Relaxed structures from a DFT study of Cu on Ta's site at the 1/2⟨111⟩ screw dislocation in Ta (Im-3m)

They can include metastable forms and reference structures, such as a clean host or a free molecule. Learned potentials proposed many of the starting structures, and made any amorphous part.

The defect in the dipole's cell (CuTa404), relaxed in PBEsol with the first 222 atoms held:
405
Lattice="20.1175 -20.9409 1.3583 20.1175 20.9409 -1.3583 0 0 8.5265" pbc="T T T"
Ta 11.43 10.471 -0.601
Ta 15.443 8.143 -0.408
Ta 23.479 8.151 -0.363
Ta 23.48 12.792 -0.355
Ta 19.458 5.823 -0.274
Ta 19.456 10.471 -0.34
Ta 19.476 1.164 -0.065
Ta 6.075 5.815 -0.018
Ta 15.485 -1.178 0.117
Ta 10.098 3.543 0.249
Ta 4.705 -1.177 0.336
Ta 10.095 8.146 0.263
Ta 11.452 -3.509 0.509
Ta 14.115 5.815 0.529
Ta 14.104 10.471 0.475
Ta 26.17 12.791 0.496
Ta 11.443 -8.153 0.598
Ta 18.118 8.146 0.607
Ta 22.138 10.472 0.596
Ta 8.746 1.156 0.714
Ta 4.737 3.485 0.741
Ta 22.137 5.828 0.661
Ta 22.138 15.115 0.682
Ta 18.129 3.491 0.756
Ta 7.401 -5.836 0.891
Ta 14.124 1.143 0.868
Ta 18.154 -1.172 1.024
Ta 22.176 -3.49 1.143
Ta 8.749 5.826 1.104
Ta 18.168 -5.827 1.238
Ta 3.366 -3.504 1.169
Ta 7.351 -1.213 1.179
Ta 22.187 -12.796 1.279
Ta 22.187 -8.145 1.292
Ta 14.141 -3.52 1.258
Ta 26.201 -10.47 1.424
Ta 14.135 -8.151 1.41
Ta 12.771 8.145 1.365
Ta 12.771 3.489 1.484
Ta 16.779 10.472 1.513
Ta 24.824 10.471 1.48
Ta 10.095 -5.832 1.634
Ta 10.096 -1.192 1.639
Ta 16.785 5.818 1.579
Ta 20.797 8.15 1.568
Ta 20.796 12.794 1.581
Ta 24.825 15.109 1.56
Ta 20.803 3.499 1.711
Ta 16.803 1.158 1.829
Ta 7.421 3.49 1.853
Ta 6.049 -3.521 2.023
Ta 20.829 -1.164 1.964
Ta 16.823 -3.507 2.117
Ta 12.84 -1.213 2.105
Ta 20.849 -10.471 2.239
Ta 20.847 -5.822 2.173
Ta 11.442 5.825 2.249
Ta 11.43 10.471 2.241
Ta 24.862 -12.799 2.291
Ta 16.826 -8.151 2.261
Ta 24.862 -8.143 2.306
Ta 12.789 -5.837 2.379
Ta 6.066 1.143 2.444
Ta 15.443 8.143 2.435
Ta 28.875 -10.47 2.5
Ta 23.479 8.151 2.48
Ta 19.456 10.471 2.502
Ta 23.48 12.792 2.488
Ta 11.444 1.152 2.59
Ta 15.453 3.483 2.594
Ta 19.458 5.823 2.568
Ta 8.746 -8.153 2.663
Ta 8.739 -3.509 2.764
Ta 19.476 1.164 2.777
Ta 6.075 5.815 2.825
Ta 19.502 -3.498 3.03
Ta 15.485 -1.178 2.959
Ta 23.519 -15.124 3.134
Ta 10.098 3.543 3.091
Ta 10.095 8.146 3.105
Ta 23.526 -10.471 3.228
Ta 19.508 -8.149 3.173
Ta 15.482 -5.833 3.197
Ta 23.52 -5.817 3.162
Ta 4.705 -1.177 3.178
Ta 14.104 10.471 3.317
Ta 26.17 12.791 3.339
Ta 27.534 -12.796 3.361
Ta 11.443 -8.153 3.44
Ta 11.452 -3.509 3.352
Ta 14.115 5.815 3.371
Ta 18.118 8.146 3.449
Ta 22.138 10.472 3.438
Ta 22.137 5.828 3.503
Ta 22.138 15.115 3.524
Ta 8.746 1.156 3.556
Ta 4.737 3.485 3.583
Ta 18.129 3.491 3.598
Ta 7.401 -5.836 3.733
Ta 14.124 1.143 3.71
Ta 18.154 -1.172 3.866
Ta 8.749 5.826 3.946
Ta 3.366 -3.504 4.011
Ta 22.176 -3.49 3.985
Ta 7.351 -1.213 4.021
Ta 22.187 -12.796 4.121
Ta 22.187 -8.145 4.134
Ta 18.168 -5.827 4.08
Ta 14.141 -3.52 4.1
Ta 12.771 8.145 4.207
Ta 26.201 -10.47 4.266
Ta 14.135 -8.151 4.252
Ta 12.771 3.489 4.326
Ta 24.824 10.471 4.322
Ta 16.785 5.818 4.422
Ta 20.797 8.15 4.41
Ta 16.779 10.472 4.355
Ta 20.796 12.794 4.423
Ta 24.825 15.109 4.402
Ta 10.095 -5.832 4.476
Ta 10.096 -1.192 4.481
Ta 20.803 3.499 4.553
Ta 16.803 1.158 4.671
Ta 7.421 3.49 4.695
Ta 20.829 -1.164 4.806
Ta 6.049 -3.521 4.865
Ta 12.84 -1.213 4.947
Ta 20.846 -5.822 5.015
Ta 16.823 -3.507 4.959
Ta 24.862 -12.799 5.134
Ta 20.849 -10.471 5.081
Ta 16.826 -8.151 5.103
Ta 24.862 -8.143 5.149
Ta 11.441 5.825 5.091
Ta 11.43 10.471 5.083
Ta 12.789 -5.837 5.221
Ta 28.875 -10.47 5.342
Ta 6.066 1.143 5.286
Ta 15.443 8.143 5.277
Ta 23.479 8.151 5.322
Ta 19.456 10.471 5.344
Ta 23.48 12.792 5.33
Ta 11.444 1.152 5.432
Ta 15.453 3.483 5.436
Ta 19.458 5.823 5.41
Ta 8.746 -8.153 5.505
Ta 8.739 -3.509 5.606
Ta 19.476 1.164 5.619
Ta 6.075 5.815 5.667
Ta 15.485 -1.178 5.801
Ta 19.502 -3.498 5.872
Ta 10.098 3.543 5.934
Ta 10.094 8.146 5.947
Ta 23.519 -15.124 5.976
Ta 19.508 -8.149 6.015
Ta 15.482 -5.833 6.039
Ta 23.52 -5.817 6.004
Ta 4.705 -1.177 6.02
Ta 23.526 -10.471 6.07
Ta 27.534 -12.796 6.204
Ta 11.452 -3.509 6.194
Ta 14.115 5.815 6.213
Ta 14.104 10.471 6.159
Ta 26.17 12.791 6.181
Ta 11.443 -8.153 6.282
Ta 22.137 5.828 6.345
Ta 18.118 8.146 6.291
Ta 22.138 10.472 6.28
Ta 8.746 1.156 6.398
Ta 4.736 3.485 6.425
Ta 18.129 3.491 6.441
Ta 22.138 15.115 6.365
Ta 7.401 -5.836 6.575
Ta 14.124 1.143 6.553
Ta 18.154 -1.172 6.708
Ta 22.176 -3.49 6.827
Ta 8.749 5.826 6.788
Ta 18.168 -5.827 6.922
Ta 3.366 -3.504 6.854
Ta 14.141 -3.52 6.942
Ta 7.351 -1.213 6.863
Ta 22.187 -12.796 6.963
Ta 22.187 -8.145 6.976
Ta 12.771 8.145 7.049
Ta 26.201 -10.47 7.108
Ta 14.135 -8.151 7.094
Ta 12.771 3.489 7.168
Ta 16.779 10.472 7.197
Ta 24.824 10.471 7.163
Ta 24.825 15.109 7.244
Ta 10.095 -5.832 7.318
Ta 10.096 -1.192 7.323
Ta 16.785 5.818 7.263
Ta 20.797 8.15 7.252
Ta 20.796 12.794 7.264
Ta 20.803 3.499 7.395
Ta 16.803 1.158 7.513
Ta 7.421 3.49 7.536
Ta 20.829 -1.164 7.649
Ta 6.049 -3.521 7.707
Ta 16.823 -3.507 7.802
Ta 12.839 -1.213 7.789
Ta 20.849 -10.471 7.924
Ta 16.826 -8.151 7.946
Ta 20.847 -5.822 7.858
Ta 11.442 5.825 7.933
Ta 24.862 -12.799 7.976
Ta 24.862 -8.143 7.991
Ta 12.789 -5.837 8.063
Ta 6.066 1.143 8.128
Ta 28.875 -10.47 8.185
Ta 8.746 -8.153 8.347
Ta 11.444 1.152 8.274
Ta 15.453 3.483 8.277
Ta 8.739 -3.509 8.448
Ta 19.502 -3.498 8.715
Ta 23.519 -15.124 8.819
Ta 23.52 -5.817 8.846
Ta 23.526 -10.471 8.913
Ta 19.508 -8.149 8.858
Ta 15.482 -5.833 8.882
Ta 27.534 -12.796 9.046
Ta 20.8 17.444 -1.099
Ta 27.519 10.468 -0.529
Ta 15.442 12.806 -0.398
Ta 19.455 15.124 -0.252
Ta 23.488 3.506 -0.214
Ta 34.28 3.528 -0.112
Ta 19.476 19.776 -0.016
Ta 30.232 5.8 0.29
Ta 27.549 -3.476 0.413
Ta 36.901 -1.135 0.392
Ta 30.291 1.219 0.373
Ta 27.536 -8.14 0.532
Ta 26.176 8.147 0.493
Ta 18.117 12.8 0.618
Cu 33.071 1.28 0.716
Ta 26.179 3.516 0.652
Ta 31.56 -5.81 0.783
Ta 18.114 17.462 0.787
Ta 22.155 1.172 0.877
Ta 26.2 -1.136 1.032
Ta 32.915 5.807 1.026
Ta 35.551 -3.449 1.134
Ta 31.624 -1.093 1.081
Ta 18.166 -15.115 1.219
Ta 18.167 -10.472 1.304
Ta 28.871 8.146 1.307
Ta 14.132 -12.79 1.409
Ta 26.197 -5.809 1.368
Ta 28.872 3.502 1.429
Ta 12.772 12.802 1.372
Ta 3.385 1.16 1.487
Ta 24.827 5.833 1.549
Ta 10.096 -10.476 1.632
Ta 30.214 -8.139 1.631
Ta 30.231 -3.504 1.633
Ta 35.617 1.194 1.551
Ta 16.783 15.131 1.599
Ta 20.798 17.445 1.743
Ta 24.825 1.178 1.789
Ta 20.829 -19.78 1.9
Ta 34.231 -5.799 1.903
Ta 31.587 3.444 2.018
Ta 16.82 -17.438 2.088
Ta 20.844 -15.12 2.147
Ta 24.858 -3.482 2.146
Ta 28.903 -1.135 2.141
Ta 31.56 8.141 2.087
Ta 16.822 -12.791 2.261
Ta 2.034 -1.172 2.277
Ta 34.226 -1.101 2.26
Ta 27.518 10.469 2.312
Ta 12.788 -10.475 2.434
Ta 27.525 5.833 2.372
Ta 15.443 12.803 2.444
Ta 28.874 -5.811 2.481
Ta 38.275 1.172 2.457
Ta 27.447 1.209 2.65
Ta 23.482 3.509 2.627
Ta 19.456 15.123 2.59
Ta 34.276 3.527 2.737
Ta 32.895 -3.465 2.846
Ta 19.469 19.775 2.825
Ta 23.505 -1.159 2.915
Ta 19.501 -17.443 2.992
Ta 30.216 5.818 3.129
Ta 15.475 -15.113 3.179
Ta 19.508 -12.795 3.163
Ta 27.543 -3.482 3.248
Ta 36.892 -1.137 3.224
Ta 30.115 1.193 3.244
Ta 15.478 -10.472 3.264
Ta 26.173 8.15 3.335
Ta 27.537 -8.14 3.373
Ta 32.903 1.215 3.487
Ta 26.163 3.525 3.497
Ta 18.118 12.798 3.461
Ta 31.559 -5.821 3.621
Ta 18.117 17.46 3.631
Ta 22.153 1.172 3.719
Ta 22.174 -17.451 3.943
Ta 31.536 -1.17 3.914
Ta 26.179 -1.146 3.877
Ta 32.899 5.809 3.865
Ta 35.564 -3.478 3.985
Ta 18.163 -15.117 4.061
Ta 18.165 -10.474 4.147
Ta 26.192 -5.815 4.208
Ta 28.868 8.148 4.151
Ta 12.771 12.796 4.215
Ta 14.131 -12.798 4.254
Ta 3.384 1.159 4.328
Ta 28.845 3.525 4.275
Ta 35.564 1.182 4.382
Ta 24.823 5.834 4.392
Ta 16.783 15.132 4.441
Ta 10.093 -10.472 4.474
Ta 30.212 -8.147 4.472
Ta 30.21 -3.539 4.473
Ta 24.819 1.181 4.636
Ta 20.797 17.444 4.584
Ta 20.824 -19.781 4.747
Ta 34.23 -5.811 4.744
Ta 16.817 -17.446 4.932
Ta 31.561 3.471 4.871
Ta 31.56 8.139 4.928
Ta 20.843 -15.121 4.989
Ta 24.852 -3.484 4.989
Ta 28.851 -1.158 4.994
Ta 16.821 -12.794 5.101
Ta 2.034 -1.173 5.121
Ta 34.205 -1.129 5.088
Ta 27.519 5.835 5.218
Ta 27.518 10.47 5.154
Ta 12.787 -10.477 5.277
Ta 28.865 -5.826 5.321
Ta 38.269 1.167 5.295
Ta 15.443 12.802 5.287
Ta 19.457 15.121 5.433
Ta 27.468 1.212 5.493
Ta 23.481 3.509 5.472
Ta 34.243 3.488 5.583
Ta 32.894 -3.503 5.688
Ta 19.468 19.778 5.666
Ta 19.496 -17.445 5.836
Ta 23.502 -1.157 5.758
Ta 15.476 -15.108 6.03
Ta 19.508 -12.793 6.005
Ta 30.212 5.825 5.966
Ta 15.479 -10.471 6.106
Ta 27.529 -3.489 6.094
Ta 36.894 -1.149 6.079
Ta 30.179 1.178 6.067
Ta 27.535 -8.143 6.216
Ta 26.173 8.149 6.179
Ta 26.169 3.521 6.34
Ta 18.117 12.799 6.303
Ta 31.559 -5.828 6.464
Ta 32.927 1.168 6.47
Ta 18.119 17.459 6.471
Ta 22.156 1.173 6.562
Ta 31.512 -1.237 6.737
Ta 26.191 -1.138 6.723
Ta 32.907 5.8 6.72
Ta 22.174 -17.451 6.785
Ta 35.559 -3.472 6.821
Ta 18.163 -15.118 6.901
Ta 18.166 -10.472 6.99
Ta 28.867 8.149 6.993
Ta 14.13 -12.795 7.094
Ta 26.191 -5.811 7.051
Ta 28.877 3.507 7.118
Ta 12.771 12.801 7.058
Ta 3.382 1.159 7.171
Ta 35.612 1.193 7.229
Ta 24.827 5.831 7.235
Ta 10.095 -10.474 7.316
Ta 30.213 -8.146 7.316
Ta 30.194 -3.558 7.316
Ta 16.783 15.136 7.285
Ta 24.837 1.181 7.476
Ta 20.825 -19.779 7.587
Ta 34.231 -5.806 7.59
Ta 31.594 3.475 7.698
Ta 16.81 -17.435 7.77
Ta 20.843 -15.121 7.832
Ta 24.856 -3.479 7.832
Ta 28.896 -1.125 7.848
Ta 31.56 8.134 7.772
Ta 16.82 -12.795 7.941
Ta 34.195 -1.094 7.94
Ta 2.033 -1.174 7.962
Ta 12.787 -10.477 8.119
Ta 38.264 1.17 8.145
Ta 27.53 5.83 8.059
Ta 28.866 -5.822 8.168
Ta 27.51 1.214 8.334
Ta 32.887 -3.469 8.534
Ta 23.51 -1.155 8.597
Ta 19.496 -17.444 8.677
Ta 19.507 -12.793 8.847
Ta 15.481 -15.105 8.868
Ta 15.48 -10.472 8.949
Ta 22.173 -17.451 9.627

The defect in the dipole's cell (CuTa404), relaxed in PBEsol with the first 222 atoms held:
405
Lattice="20.1175 -20.9409 1.3583 20.1175 20.9409 -1.3583 0 0 8.5265" pbc="T T T"
Ta 20.804 17.443 -1.094
Ta 11.43 10.471 -0.601
Ta 15.443 8.143 -0.408
Ta 23.48 12.792 -0.355
Ta 19.458 5.823 -0.274
Ta 19.456 10.471 -0.34
Ta 19.46 15.12 -0.248
Ta 6.075 5.815 -0.018
Ta 15.485 -1.178 0.117
Ta 10.098 3.543 0.249
Ta 4.705 -1.177 0.336
Ta 10.095 8.146 0.263
Ta 11.452 -3.509 0.509
Ta 14.115 5.815 0.529
Ta 14.104 10.471 0.475
Ta 26.17 12.791 0.496
Ta 11.443 -8.153 0.598
Ta 18.118 8.146 0.607
Ta 22.138 10.472 0.596
Ta 18.118 12.797 0.62
Ta 8.746 1.156 0.714
Ta 4.737 3.485 0.741
Ta 22.138 15.115 0.682
Ta 18.129 3.491 0.756
Ta 7.401 -5.836 0.891
Ta 14.124 1.143 0.868
Ta 18.154 -1.172 1.024
Ta 8.749 5.826 1.104
Ta 18.168 -5.827 1.238
Ta 3.366 -3.504 1.169
Ta 7.351 -1.213 1.179
Ta 22.187 -12.796 1.279
Ta 18.167 -10.471 1.303
Ta 22.187 -8.145 1.292
Ta 14.141 -3.52 1.258
Ta 26.201 -10.47 1.424
Ta 14.135 -8.151 1.41
Ta 12.771 8.145 1.365
Ta 3.385 1.16 1.489
Ta 12.771 3.489 1.484
Ta 16.779 10.472 1.513
Ta 10.095 -5.832 1.634
Ta 10.096 -1.192 1.639
Ta 16.785 5.818 1.579
Ta 20.797 8.15 1.568
Ta 20.796 12.794 1.581
Ta 24.825 15.109 1.56
Ta 20.804 17.443 1.748
Ta 16.803 1.158 1.829
Ta 7.421 3.49 1.853
Ta 6.049 -3.521 2.023
Ta 20.845 -15.119 2.147
Ta 16.823 -3.507 2.117
Ta 12.84 -1.213 2.105
Ta 20.849 -10.471 2.239
Ta 20.847 -5.822 2.173
Ta 11.442 5.825 2.249
Ta 11.43 10.471 2.241
Ta 24.862 -12.799 2.291
Ta 16.826 -8.151 2.261
Ta 2.035 -1.172 2.281
Ta 12.789 -5.837 2.379
Ta 6.066 1.143 2.444
Ta 15.443 8.143 2.435
Ta 28.875 -10.47 2.5
Ta 19.456 10.471 2.502
Ta 23.48 12.792 2.488
Ta 11.444 1.152 2.59
Ta 15.453 3.483 2.594
Ta 19.458 5.823 2.568
Ta 19.46 15.12 2.594
Ta 8.746 -8.153 2.663
Ta 8.739 -3.509 2.764
Ta 6.075 5.815 2.825
Ta 19.502 -3.498 3.03
Ta 15.485 -1.178 2.959
Ta 23.519 -15.124 3.134
Ta 10.098 3.543 3.091
Ta 10.095 8.146 3.105
Ta 19.509 -12.793 3.16
Ta 23.526 -10.471 3.228
Ta 19.508 -8.149 3.173
Ta 15.482 -5.833 3.197
Ta 4.705 -1.177 3.178
Ta 14.104 10.471 3.317
Ta 26.17 12.791 3.339
Ta 27.534 -12.796 3.361
Ta 11.443 -8.153 3.44
Ta 11.452 -3.509 3.352
Ta 14.115 5.815 3.371
Ta 18.118 8.146 3.449
Ta 22.138 10.472 3.438
Ta 18.118 12.796 3.462
Ta 22.138 15.115 3.524
Ta 8.746 1.156 3.556
Ta 4.737 3.485 3.583
Ta 18.129 3.491 3.598
Ta 7.401 -5.836 3.733
Ta 14.124 1.143 3.71
Ta 22.175 -17.45 3.944
Ta 18.154 -1.172 3.866
Ta 8.749 5.826 3.946
Ta 3.366 -3.504 4.011
Ta 7.351 -1.213 4.021
Ta 22.187 -12.796 4.121
Ta 18.167 -10.471 4.145
Ta 22.187 -8.145 4.134
Ta 18.168 -5.827 4.08
Ta 14.141 -3.52 4.1
Ta 12.771 8.145 4.207
Ta 26.201 -10.47 4.266
Ta 14.135 -8.151 4.252
Ta 3.385 1.16 4.331
Ta 12.771 3.489 4.326
Ta 16.785 5.818 4.422
Ta 20.797 8.15 4.41
Ta 16.779 10.472 4.355
Ta 20.796 12.794 4.423
Ta 24.825 15.109 4.402
Ta 10.095 -5.832 4.476
Ta 10.096 -1.192 4.481
Ta 20.804 17.443 4.59
Ta 16.803 1.158 4.671
Ta 7.421 3.49 4.695
Ta 6.049 -3.521 4.865
Ta 12.84 -1.213 4.947
Ta 20.845 -15.119 4.989
Ta 20.846 -5.822 5.015
Ta 16.823 -3.507 4.959
Ta 24.862 -12.799 5.134
Ta 20.849 -10.471 5.081
Ta 16.826 -8.151 5.103
Ta 2.035 -1.172 5.123
Ta 11.441 5.825 5.091
Ta 11.43 10.471 5.083
Ta 12.789 -5.837 5.221
Ta 28.875 -10.47 5.342
Ta 6.066 1.143 5.286
Ta 15.443 8.143 5.277
Ta 19.456 10.471 5.344
Ta 23.48 12.792 5.33
Ta 11.444 1.152 5.432
Ta 15.453 3.483 5.436
Ta 19.458 5.823 5.41
Ta 19.46 15.12 5.436
Ta 8.746 -8.153 5.505
Ta 8.739 -3.509 5.606
Ta 6.075 5.815 5.667
Ta 15.485 -1.178 5.801
Ta 19.502 -3.498 5.872
Ta 10.098 3.543 5.934
Ta 10.094 8.146 5.947
Ta 23.519 -15.124 5.976
Ta 19.509 -12.793 6.002
Ta 19.508 -8.149 6.015
Ta 15.482 -5.833 6.039
Ta 4.705 -1.177 6.02
Ta 23.526 -10.471 6.07
Ta 27.534 -12.796 6.204
Ta 11.452 -3.509 6.194
Ta 14.115 5.815 6.213
Ta 14.104 10.471 6.159
Ta 26.17 12.791 6.181
Ta 11.443 -8.153 6.282
Ta 18.118 8.146 6.291
Ta 22.138 10.472 6.28
Ta 18.118 12.796 6.304
Ta 8.746 1.156 6.398
Ta 4.736 3.485 6.425
Ta 18.129 3.491 6.441
Ta 22.138 15.115 6.365
Ta 7.401 -5.836 6.575
Ta 14.124 1.143 6.553
Ta 18.154 -1.172 6.708
Ta 22.175 -17.45 6.786
Ta 8.749 5.826 6.788
Ta 18.168 -5.827 6.922
Ta 3.366 -3.504 6.854
Ta 14.141 -3.52 6.942
Ta 7.351 -1.213 6.863
Ta 22.187 -12.796 6.963
Ta 18.167 -10.471 6.987
Ta 22.187 -8.145 6.976
Ta 12.771 8.145 7.049
Ta 26.201 -10.47 7.108
Ta 14.135 -8.151 7.094
Ta 3.385 1.16 7.173
Ta 12.771 3.489 7.168
Ta 16.779 10.472 7.197
Ta 24.825 15.109 7.244
Ta 10.095 -5.832 7.318
Ta 10.096 -1.192 7.323
Ta 16.785 5.818 7.263
Ta 20.797 8.15 7.252
Ta 20.796 12.794 7.264
Ta 16.803 1.158 7.513
Ta 7.421 3.49 7.536
Ta 6.049 -3.521 7.707
Ta 20.845 -15.119 7.831
Ta 16.823 -3.507 7.802
Ta 12.839 -1.213 7.789
Ta 20.849 -10.471 7.924
Ta 16.826 -8.151 7.946
Ta 20.847 -5.822 7.858
Ta 11.442 5.825 7.933
Ta 24.862 -12.799 7.976
Ta 2.035 -1.172 7.965
Ta 12.789 -5.837 8.063
Ta 6.066 1.143 8.128
Ta 28.875 -10.47 8.185
Ta 8.746 -8.153 8.347
Ta 11.444 1.152 8.274
Ta 15.453 3.483 8.277
Ta 8.739 -3.509 8.448
Ta 19.502 -3.498 8.715
Ta 23.519 -15.124 8.819
Ta 19.508 -12.793 8.845
Ta 23.526 -10.471 8.913
Ta 19.508 -8.149 8.858
Ta 15.482 -5.833 8.882
Ta 27.534 -12.796 9.046
Ta 22.175 -17.45 9.629
Ta 27.52 10.466 -0.529
Ta 23.485 8.148 -0.358
Ta 15.441 12.803 -0.394
Ta 23.485 3.506 -0.2
Ta 34.253 3.501 -0.152
Ta 19.477 1.164 -0.061
Ta 19.477 19.777 -0.016
Ta 23.508 -1.159 0.087
Cu 30.199 1.28 0.274
Ta 30.21 5.795 0.268
Ta 27.553 -3.46 0.416
Ta 36.915 -1.16 0.391
Ta 27.537 -8.137 0.535
Ta 26.177 8.146 0.494
Ta 32.895 1.216 0.631
Ta 26.17 3.5 0.668
Ta 22.14 5.828 0.668
Ta 31.553 -5.811 0.793
Ta 18.124 17.455 0.789
Ta 22.152 1.17 0.891
Ta 32.891 5.813 0.99
Ta 22.18 -3.491 1.15
Ta 35.555 -3.475 1.148
Ta 26.199 -1.126 1.056
Ta 31.526 -1.099 1.139
Ta 18.164 -15.115 1.209
Ta 28.865 8.142 1.305
Ta 14.128 -12.796 1.398
Ta 26.198 -5.806 1.37
Ta 28.845 3.477 1.414
Ta 12.77 12.8 1.379
Ta 35.591 1.18 1.528
Ta 24.826 10.469 1.481
Ta 10.094 -10.475 1.629
Ta 30.212 -8.137 1.637
Ta 24.825 5.832 1.556
Ta 16.785 15.127 1.604
Ta 30.231 -3.503 1.655
Ta 20.804 3.499 1.717
Ta 24.81 1.177 1.805
Ta 20.829 -19.778 1.903
Ta 34.228 -5.809 1.913
Ta 20.83 -1.166 1.97
Ta 31.552 3.482 1.967
Ta 16.818 -17.438 2.069
Ta 31.555 8.137 2.077
Ta 16.82 -12.794 2.249
Ta 24.861 -3.478 2.155
Ta 28.853 -1.142 2.178
Ta 34.213 -1.128 2.245
Ta 24.865 -8.14 2.308
Ta 27.517 10.469 2.313
Ta 12.786 -10.476 2.429
Ta 38.265 1.171 2.444
Ta 27.513 5.825 2.378
Ta 15.442 12.8 2.448
Ta 28.869 -5.811 2.492
Ta 23.482 8.151 2.484
Ta 23.478 3.509 2.643
Ta 27.406 1.2 2.722
Ta 34.247 3.515 2.687
Ta 19.478 1.163 2.781
Ta 19.478 19.775 2.824
Ta 32.891 -3.482 2.883
Ta 23.502 -1.159 2.932
Ta 19.5 -17.443 2.986
Ta 30.183 1.192 3.052
Ta 30.201 5.805 3.105
Ta 15.472 -15.115 3.164
Ta 23.524 -5.817 3.164
Ta 36.912 -1.156 3.227
Ta 15.477 -10.474 3.261
Ta 27.537 -3.481 3.268
Ta 26.175 8.148 3.338
Ta 27.538 -8.14 3.377
Ta 32.939 1.212 3.479
Ta 26.157 3.528 3.518
Ta 22.138 5.828 3.51
Ta 31.555 -5.814 3.635
Ta 18.127 17.451 3.631
Ta 22.148 1.172 3.735
Ta 32.9 5.83 3.841
Ta 26.181 -1.146 3.91
Ta 22.18 -3.489 3.992
Ta 35.567 -3.481 3.987
Ta 31.542 -1.134 3.981
Ta 18.162 -15.115 4.05
Ta 28.868 8.143 4.145
Ta 14.13 -12.795 4.238
Ta 26.196 -5.809 4.212
Ta 28.855 3.486 4.25
Ta 12.768 12.8 4.221
Ta 24.827 10.47 4.323
Ta 35.607 1.178 4.367
Ta 24.825 5.832 4.402
Ta 16.784 15.125 4.448
Ta 10.093 -10.477 4.471
Ta 30.211 -8.141 4.478
Ta 30.209 -3.524 4.493
Ta 20.801 3.5 4.561
Ta 20.828 -19.778 4.744
Ta 24.815 1.179 4.66
Ta 34.227 -5.811 4.757
Ta 20.827 -1.167 4.814
Ta 31.568 3.485 4.807
Ta 16.824 -17.435 4.911
Ta 31.556 8.142 4.92
Ta 24.856 -3.479 4.999
Ta 28.881 -1.125 5.02
Ta 16.823 -12.79 5.091
Ta 24.863 -8.141 5.149
Ta 34.243 -1.148 5.095
Ta 27.522 5.831 5.216
Ta 27.519 10.468 5.155
Ta 12.788 -10.473 5.271
Ta 28.867 -5.814 5.336
Ta 38.275 1.171 5.282
Ta 23.482 8.152 5.326
Ta 15.441 12.802 5.29
Ta 23.481 3.508 5.484
Ta 34.268 3.529 5.526
Ta 19.478 1.163 5.625
Ta 27.488 1.211 5.556
Ta 32.885 -3.485 5.716
Ta 19.475 19.775 5.667
Ta 19.503 -17.441 5.827
Ta 23.51 -1.156 5.777
Ta 15.48 -15.109 6.007
Ta 23.523 -5.815 6.007
Ta 30.238 1.19 6.016
Ta 30.22 5.804 5.957
Ta 15.479 -10.472 6.102
Ta 27.532 -3.48 6.102
Ta 36.922 -1.162 6.071
Ta 27.535 -8.141 6.22
Ta 26.176 8.147 6.181
Ta 33.019 1.199 6.313
Ta 26.175 3.512 6.356
Ta 22.142 5.828 6.353
Ta 31.552 -5.814 6.48
Ta 18.126 17.45 6.474
Ta 22.158 1.171 6.572
Ta 32.909 5.822 6.679
Ta 22.183 -3.486 6.834
Ta 35.562 -3.48 6.833
Ta 31.571 -1.157 6.823
Ta 26.208 -1.128 6.762
Ta 18.167 -15.113 6.894
Ta 28.867 8.137 6.988
Ta 14.131 -12.794 7.081
Ta 26.196 -5.808 7.057
Ta 28.868 3.482 7.091
Ta 12.768 12.803 7.063
Ta 35.613 1.175 7.221
Ta 24.832 5.827 7.244
Ta 24.828 10.468 7.165
Ta 10.095 -10.477 7.314
Ta 30.211 -8.138 7.32
Ta 30.186 -3.506 7.331
Ta 16.783 15.128 7.288
Ta 20.805 3.498 7.402
Ta 24.829 1.18 7.498
Ta 20.828 -19.778 7.587
Ta 34.225 -5.808 7.601
Ta 31.574 3.469 7.644
Ta 20.829 -1.164 7.654
Ta 16.827 -17.434 7.752
Ta 24.868 -3.475 7.84
Ta 31.558 8.141 7.76
Ta 16.823 -12.791 7.933
Ta 28.894 -1.093 7.862
Ta 34.221 -1.128 7.949
Ta 24.865 -8.139 7.992
Ta 12.789 -10.472 8.114
Ta 38.27 1.169 8.126
Ta 27.53 5.814 8.066
Ta 28.869 -5.81 8.179
Ta 27.518 1.213 8.403
Ta 32.868 -3.463 8.571
Ta 19.501 -17.442 8.671
Ta 23.524 -5.814 8.85
Ta 15.479 -15.11 8.853
Ta 15.48 -10.473 8.945
